Relaxed structures: Pm-3m NdZn(100) on C2/m Sb2AsS2(20-1)

7 cells of NdZn(100) on 2 of Sb2AsS2(20-1), with [012] along [010]; the film is strained by +0.8% and −4.1% in the plane and +2.6% along its normal. The learned potential PET-MAD placed the film on the substrate, for up to three pairs of terminations. DFT then relaxed up to 6 Å on each side of the interface, with the rest of the substrate held and the rest of the film rigid, and the same atoms of each slab alone.

The interface (20 As, 28 Nd, 40 S, 40 Sb and 28 Zn atoms), relaxed in r2SCAN+rVV10:
156
Lattice="-7.8869 0 0 -1.9717 -11.4368 0 0 0 53.76" pbc="T T F"
Sb -7.893 -8.2 6.694
Sb -3.95 -8.2 6.694
S -5.915 -11.092 6.873
S -1.972 -11.092 6.873
As -5.921 -6.39 6.892
As -1.978 -6.39 6.892
Sb -5.914 -1.645 6.889
Sb -1.971 -1.645 6.889
S -7.887 -3.494 7.131
S -3.943 -3.494 7.131
S -7.886 -8.929 9.046
S -3.943 -8.929 9.046
Sb -5.916 -10.781 9.285
Sb -1.972 -10.781 9.285
As -5.921 -6.025 9.287
As -1.978 -6.025 9.287
S -5.912 -1.34 9.31
S -1.968 -1.34 9.31
Sb -7.892 -4.206 9.512
Sb -3.949 -4.206 9.512
Sb -5.915 -8.101 12.066
Sb -1.972 -8.101 12.066
S -7.887 -10.997 12.306
S -3.944 -10.997 12.306
As -7.887 -6.279 12.317
As -3.944 -6.279 12.317
Sb -7.887 -1.567 12.323
Sb -3.944 -1.567 12.323
S -5.915 -3.412 12.583
S -1.972 -3.412 12.583
S -5.915 -8.813 14.466
S -1.972 -8.813 14.466
Sb -7.887 -10.658 14.726
Sb -3.944 -10.658 14.726
As -7.887 -5.946 14.732
As -3.944 -5.946 14.732
S -7.887 -1.228 14.743
S -3.944 -1.228 14.743
Sb -5.915 -4.123 14.983
Sb -1.972 -4.123 14.983
Sb -7.887 -7.989 17.501
Sb -3.944 -7.989 17.501
S -5.915 -10.884 17.74
S -1.972 -10.884 17.74
As -5.915 -6.167 17.751
As -1.972 -6.167 17.751
Sb -5.915 -1.454 17.758
Sb -1.972 -1.454 17.758
S -7.887 -3.299 18.018
S -3.944 -3.299 18.018
S -7.887 -8.7 19.9
S -3.944 -8.7 19.9
Sb -5.915 -10.545 20.16
Sb -1.972 -10.545 20.16
As -5.915 -5.833 20.167
As -1.972 -5.833 20.167
S -5.915 -1.115 20.178
S -1.972 -1.115 20.178
Sb -7.887 -4.011 20.417
Sb -3.944 -4.011 20.417
Sb -5.915 -7.876 22.935
Sb -1.972 -7.876 22.935
S -7.887 -10.772 23.175
S -3.944 -10.772 23.175
As -7.887 -6.054 23.186
As -3.944 -6.054 23.186
Sb -7.887 -1.342 23.192
Sb -3.943 -1.342 23.192
S -5.915 -3.187 23.452
S -1.972 -3.187 23.452
S -5.915 -8.588 25.335
S -1.972 -8.588 25.335
Sb -7.887 -10.433 25.595
Sb -3.944 -10.433 25.595
As -7.887 -5.721 25.601
As -3.944 -5.721 25.601
S -7.887 -1.003 25.612
S -3.944 -1.003 25.612
Sb -5.915 -3.898 25.852
Sb -1.972 -3.898 25.852
Sb -2.162 -1.862 28.194
Sb -7.636 -7.69 28.294
S -2.013 -10.81 28.739
Sb -3.716 -7.815 28.681
S -7.965 -3.041 28.932
Sb -6.264 -1.21 28.853
S -3.812 -3.458 29.034
S -6.671 -9.816 29.175
As -5.721 -6.099 29.232
As -1.733 -6.153 29.325
Sb -1.552 -0.304 30.502
Sb -4.929 -9.314 30.827
S -5.886 -0.818 31.283
Sb -3.36 -3.368 31.611
As -5.872 -6.602 31.664
As -1.678 -5.343 31.711
Sb -6.518 -4.079 32.194
Nd -9.626 -10.919 32.949
S -2.631 -8.354 33.471
S -7.225 -9.908 33.661
Nd -7.993 -7.126 33.668
Nd -3.882 -5.806 33.728
Nd -4.704 -1.474 33.714
S -2.166 -0.466 33.786
Nd -1.185 -3.094 34.047
Nd -4.836 -9.393 34.715
Nd -6.426 -4.162 35.359
Zn -7.158 -1.256 35.836
Zn -7.851 -10.142 35.981
Zn -2.179 -8.265 36.062
Zn -1.137 -5.499 36.098
Zn -3.602 -3.561 36.099
Zn -5.709 -6.887 36.189
Zn -2.023 -0.664 36.19
Nd -4.637 -1.117 37.915
Nd -1.873 -10.857 38.139
Nd -7.985 -7.68 38.085
Nd -3.364 -6.135 38.051
Nd -1.444 -2.858 38.129
Nd -4.957 -9.4 38.248
Nd -6.271 -4.422 38.333
Zn -7.315 -10.15 40.006
Zn -2.526 -8.516 40.006
Zn -5.625 -6.882 40.006
Zn -8.723 -5.248 40.006
Zn -3.935 -3.615 40.006
Zn -7.033 -1.981 40.006
Zn -2.245 -0.347 40.006
Nd -9.709 -10.967 41.88
Nd -4.921 -9.333 41.88
Nd -8.019 -7.699 41.88
Nd -3.231 -6.065 41.88
Nd -6.329 -4.431 41.88
Nd -1.541 -2.798 41.88
Nd -4.639 -1.164 41.88
Zn -7.311 -10.15 43.836
Zn -2.522 -8.516 43.836
Zn -5.621 -6.882 43.836
Zn -8.719 -5.248 43.836
Zn -3.931 -3.615 43.836
Zn -7.029 -1.981 43.836
Zn -2.241 -0.347 43.836
Nd -9.707 -10.976 45.775
Nd -4.918 -9.342 45.775
Nd -8.017 -7.708 45.775
Nd -3.228 -6.074 45.775
Nd -6.327 -4.44 45.775
Nd -1.538 -2.806 45.775
Nd -4.636 -1.173 45.775
Zn -7.308 -10.157 47.577
Zn -2.519 -8.523 47.577
Zn -5.618 -6.889 47.577
Zn -8.716 -5.255 47.577
Zn -3.928 -3.622 47.577
Zn -7.026 -1.988 47.577
Zn -2.237 -0.354 47.577

The strained slab of Pm-3m NdZn(100) alone (28 Nd and 28 Zn atoms), relaxed in r2SCAN+rVV10:
56
Lattice="-7.8869 0 0 -1.9717 -11.4368 0 0 0 26.88" pbc="T T F"
Nd -7.896 -8.232 7.149
Nd -6.208 -4.964 7.147
Nd -4.803 -9.864 7.156
Nd -3.113 -6.599 7.159
Nd -1.424 -3.335 7.158
Nd -4.519 -1.696 7.153
Nd -7.616 -0.066 7.153
Zn -7.197 -10.682 8.845
Zn -2.402 -9.052 8.839
Zn -5.511 -7.411 8.848
Zn -8.597 -5.785 8.842
Zn -3.822 -4.146 8.847
Zn -6.911 -2.518 8.843
Zn -2.125 -0.878 8.842
Nd -4.799 -9.863 10.718
Nd -7.901 -8.235 10.72
Nd -3.109 -6.597 10.718
Nd -6.21 -4.964 10.722
Nd -1.422 -3.331 10.717
Nd -4.519 -1.694 10.719
Nd -7.619 -0.066 10.72
Zn -7.195 -10.682 12.537
Zn -2.407 -9.048 12.537
Zn -5.505 -7.414 12.537
Zn -8.604 -5.78 12.537
Zn -3.815 -4.147 12.537
Zn -6.913 -2.513 12.537
Zn -2.125 -0.879 12.537
Nd -4.801 -9.865 14.411
Nd -7.899 -8.231 14.411
Nd -3.111 -6.597 14.411
Nd -6.209 -4.963 14.411
Nd -1.421 -3.33 14.411
Nd -4.519 -1.696 14.411
Nd -7.618 -0.062 14.411
Zn -7.191 -10.682 16.366
Zn -2.403 -9.048 16.366
Zn -5.501 -7.414 16.366
Zn -8.6 -5.78 16.366
Zn -3.811 -4.147 16.366
Zn -6.909 -2.513 16.366
Zn -2.121 -0.879 16.366
Nd -4.798 -9.874 18.306
Nd -7.897 -8.24 18.306
Nd -3.108 -6.606 18.306
Nd -6.207 -4.972 18.306
Nd -1.418 -3.339 18.306
Nd -4.517 -1.705 18.306
Nd -7.615 -0.071 18.306
Zn -7.188 -10.689 20.108
Zn -2.399 -9.055 20.108
Zn -5.498 -7.421 20.108
Zn -8.596 -5.788 20.108
Zn -3.808 -4.154 20.108
Zn -6.906 -2.52 20.108
Zn -2.118 -0.886 20.108

The interface (20 As, 28 Nd, 40 S, 40 Sb and 28 Zn atoms), relaxed in r2SCAN+rVV10:
156
Lattice="-7.8869 0 0 -1.9717 -11.4368 0 0 0 53.76" pbc="T T F"
Sb -7.893 -8.2 6.959
Sb -3.95 -8.2 6.959
S -5.915 -11.092 7.138
S -1.972 -11.092 7.138
As -5.921 -6.39 7.157
As -1.978 -6.39 7.157
Sb -5.914 -1.645 7.154
Sb -1.971 -1.645 7.154
S -7.887 -3.494 7.396
S -3.943 -3.494 7.396
S -7.886 -8.929 9.311
S -3.943 -8.929 9.311
Sb -5.916 -10.781 9.55
Sb -1.972 -10.781 9.55
As -5.921 -6.025 9.551
As -1.978 -6.025 9.551
S -5.912 -1.34 9.575
S -1.968 -1.34 9.575
Sb -7.892 -4.206 9.777
Sb -3.949 -4.206 9.777
Sb -5.915 -8.101 12.331
Sb -1.972 -8.101 12.331
S -7.887 -10.997 12.57
S -3.944 -10.997 12.57
As -7.887 -6.279 12.582
As -3.944 -6.279 12.582
Sb -7.887 -1.567 12.588
Sb -3.944 -1.567 12.588
S -5.915 -3.412 12.848
S -1.972 -3.412 12.848
S -5.915 -8.813 14.73
S -1.972 -8.813 14.73
Sb -7.887 -10.658 14.991
Sb -3.944 -10.658 14.991
As -7.887 -5.946 14.997
As -3.944 -5.946 14.997
S -7.887 -1.228 15.008
S -3.944 -1.228 15.008
Sb -5.915 -4.123 15.248
Sb -1.972 -4.123 15.248
Sb -7.887 -7.989 17.765
Sb -3.944 -7.989 17.765
S -5.915 -10.884 18.005
S -1.972 -10.884 18.005
As -5.915 -6.167 18.016
As -1.972 -6.167 18.016
Sb -5.915 -1.454 18.023
Sb -1.972 -1.454 18.023
S -7.887 -3.299 18.282
S -3.944 -3.299 18.282
S -7.887 -8.7 20.165
S -3.944 -8.7 20.165
Sb -5.915 -10.545 20.425
Sb -1.972 -10.545 20.425
As -5.915 -5.833 20.431
As -1.972 -5.833 20.431
S -5.915 -1.115 20.443
S -1.972 -1.115 20.443
Sb -7.887 -4.011 20.682
Sb -3.944 -4.011 20.682
Sb -5.915 -7.876 23.2
Sb -1.972 -7.876 23.2
S -7.887 -10.772 23.439
S -3.944 -10.772 23.439
As -7.887 -6.054 23.451
As -3.944 -6.054 23.451
Sb -7.887 -1.342 23.457
Sb -3.943 -1.342 23.457
S -5.915 -3.187 23.717
S -1.972 -3.187 23.717
S -5.915 -8.588 25.599
S -1.972 -8.588 25.599
Sb -7.887 -10.433 25.859
Sb -3.944 -10.433 25.859
As -7.887 -5.721 25.866
As -3.944 -5.721 25.866
S -7.887 -1.003 25.877
S -3.944 -1.003 25.877
Sb -5.915 -3.898 26.116
Sb -1.972 -3.898 26.116
Sb -7.872 -7.565 28.465
Sb -3.895 -7.631 28.641
Sb -1.954 -1.41 28.718
S -5.855 -10.66 28.754
S -2.029 -10.616 28.84
Sb -5.861 -1.529 28.813
As -5.879 -5.821 28.918
As -1.939 -5.811 29.077
S -7.857 -3.074 29.101
S -3.934 -3.077 29.17
S -7.849 -8.556 30.954
Sb -5.944 -10.564 31.148
S -3.93 -8.407 31.068
Sb -1.973 -10.164 31.19
S -2.046 -0.933 31.234
As -6.013 -5.779 31.375
S -5.873 -0.875 31.37
As -1.804 -5.883 31.555
Sb -7.947 -3.938 32.09
Sb -3.937 -4.457 32.411
Zn -2.497 -2.256 33.164
Zn -7.537 -7.994 33.272
Zn -4.625 -7.424 33.29
Zn -5.141 -1.803 33.451
Zn -3.262 -11.381 33.594
Zn -5.559 -9.906 33.836
Zn -6.897 -5.423 34.102
Nd -1.795 -6.12 34.731
Nd -7.87 -2.692 35.133
Nd -8.207 -10.741 35.218
Nd -4.503 -4.057 35.499
Nd -3.32 -9.227 35.719
Nd -6.263 -7.611 35.838
Nd -3.072 -0.924 35.764
Zn -7.374 -5.027 37.106
Zn -3.722 -6.555 37.247
Zn -2.042 -3.778 37.167
Zn -5.648 -1.678 37.284
Zn -0.42 -0.297 37.333
Zn -8.824 -8.313 37.36
Zn -5.813 -10.062 37.481
Nd -8.08 -10.827 39.204
Nd -3.291 -9.194 39.204
Nd -6.39 -7.56 39.204
Nd -1.601 -5.926 39.204
Nd -4.7 -4.292 39.204
Nd -7.798 -2.658 39.204
Nd -3.009 -1.024 39.204
Zn -5.685 -10.011 41.078
Zn -8.784 -8.377 41.078
Zn -3.995 -6.743 41.078
Zn -7.094 -5.109 41.078
Zn -2.305 -3.475 41.078
Zn -5.404 -1.841 41.078
Zn -0.615 -0.208 41.078
Nd -8.082 -10.832 42.997
Nd -3.293 -9.198 42.997
Nd -6.392 -7.564 42.997
Nd -1.603 -5.931 42.997
Nd -4.702 -4.297 42.997
Nd -7.8 -2.663 42.997
Nd -3.012 -1.029 42.997
Zn -5.686 -10.018 45.015
Zn -8.784 -8.384 45.015
Zn -3.996 -6.75 45.015
Zn -7.094 -5.116 45.015
Zn -2.306 -3.482 45.015
Zn -5.404 -1.849 45.015
Zn -0.616 -0.215 45.015
Nd -8.083 -10.841 46.811
Nd -3.294 -9.207 46.811
Nd -6.392 -7.574 46.811
Nd -1.604 -5.94 46.811
Nd -4.702 -4.306 46.811
Nd -7.801 -2.672 46.811
Nd -3.012 -1.038 46.811

The strained slab of Pm-3m NdZn(100) alone (28 Nd and 28 Zn atoms), relaxed in r2SCAN+rVV10:
56
Lattice="-7.8869 0 0 -1.9717 -11.4368 0 0 0 26.88" pbc="T T F"
Zn -3.497 -6.805 6.91
Zn -5.878 -9.973 6.954
Zn -8.546 -8.52 7.048
Zn -7.183 -4.985 6.972
Zn -1.771 -3.722 6.98
Zn -5.515 -1.615 7
Zn -0.058 -0.278 6.999
Nd -4.484 -4.276 8.508
Nd -2.782 -1.073 8.514
Nd -3.179 -9.301 8.687
Nd -6.129 -7.455 8.703
Nd -7.874 -10.787 8.946
Nd -1.403 -6.038 8.874
Nd -7.587 -2.683 8.943
Zn -5.399 -10.082 10.648
Zn -3.844 -6.724 10.634
Zn -2.262 -3.418 10.598
Zn -5.015 -1.959 10.605
Zn -8.597 -8.385 10.719
Zn -6.771 -5.155 10.672
Zn -0.568 -0.188 10.662
Nd -7.876 -10.848 12.534
Nd -3.087 -9.214 12.534
Nd -6.186 -7.58 12.534
Nd -1.397 -5.946 12.534
Nd -4.496 -4.312 12.534
Nd -7.594 -2.679 12.534
Nd -2.805 -1.045 12.534
Zn -5.481 -10.031 14.408
Zn -8.58 -8.397 14.408
Zn -3.791 -6.763 14.408
Zn -6.89 -5.129 14.408
Zn -2.101 -3.495 14.408
Zn -5.2 -1.862 14.408
Zn -0.411 -0.228 14.408
Nd -7.878 -10.852 16.327
Nd -3.089 -9.218 16.327
Nd -6.188 -7.585 16.327
Nd -1.399 -5.951 16.327
Nd -4.498 -4.317 16.327
Nd -7.596 -2.683 16.327
Nd -2.808 -1.049 16.327
Zn -5.482 -10.038 18.345
Zn -8.58 -8.404 18.345
Zn -3.792 -6.77 18.345
Zn -6.89 -5.136 18.345
Zn -2.102 -3.503 18.345
Zn -5.2 -1.869 18.345
Zn -0.412 -0.235 18.345
Nd -7.879 -10.861 20.141
Nd -3.09 -9.227 20.141
Nd -6.188 -7.594 20.141
Nd -1.4 -5.96 20.141
Nd -4.498 -4.326 20.141
Nd -7.597 -2.692 20.141
Nd -2.808 -1.058 20.141
